Relaxed crystal structures

V3O7 (I4/mmm), relaxed in r2SCAN:
{"group": "I4/mmm", "cell": {"a": 13.944, "c": 3.572}, "sites": [["V", "2a", 0, 0, 0], ["V", "8h", 0.1827, 0.1827, 0], ["V", "8i", 0.3635, 0, 0], ["O", "2b", 0, 0, 0.5], ["O", "8h", 0.0996, 0.0996, 0], ["O", "8h", 0.2941, 0.2941, 0], ["O", "8j", 0.0941, 0.5, 0], ["O", "16l", 0.093, 0.2905, 0]]}

VCr2Si6 (C222), relaxed in r2SCAN:
{"group": "C222", "cell": {"a": 4.445, "b": 7.657, "c": 6.301}, "sites": [["V", "2a", 0, 0, 0], ["Cr", "4k", 0.25, 0.25, 0.6635], ["Si", "4g", 0, 0.3349, 0], ["Si", "8l", 0.2461, 0.4175, 0.334]]}

V2RuOs (Fm-3m), relaxed in r2SCAN:
{"group": "Fm-3m", "cell": {"a": 6.007}, "sites": [["V", "8c", 0.25, 0.25, 0.25], ["Ru", "4a", 0, 0, 0], ["Os", "4b", 0.5, 0.5, 0.5]]}

V2Ga5 (P4/mbm), relaxed in r2SCAN:
{"group": "P4/mbm", "cell": {"a": 8.952, "c": 2.699}, "sites": [["V", "4h", 0.1797, 0.6797, 0.5], ["Ga", "2d", 0, 0.5, 0], ["Ga", "8i", 0.06, 0.2038, 0]]}

V5Sb4 (I4/m), relaxed in r2SCAN:
{"group": "I4/m", "cell": {"a": 10.223, "c": 3.531}, "sites": [["V", "2a", 0, 0, 0], ["V", "8h", 0.31, 0.3916, 0], ["Sb", "8h", 0.0695, 0.2779, 0]]}
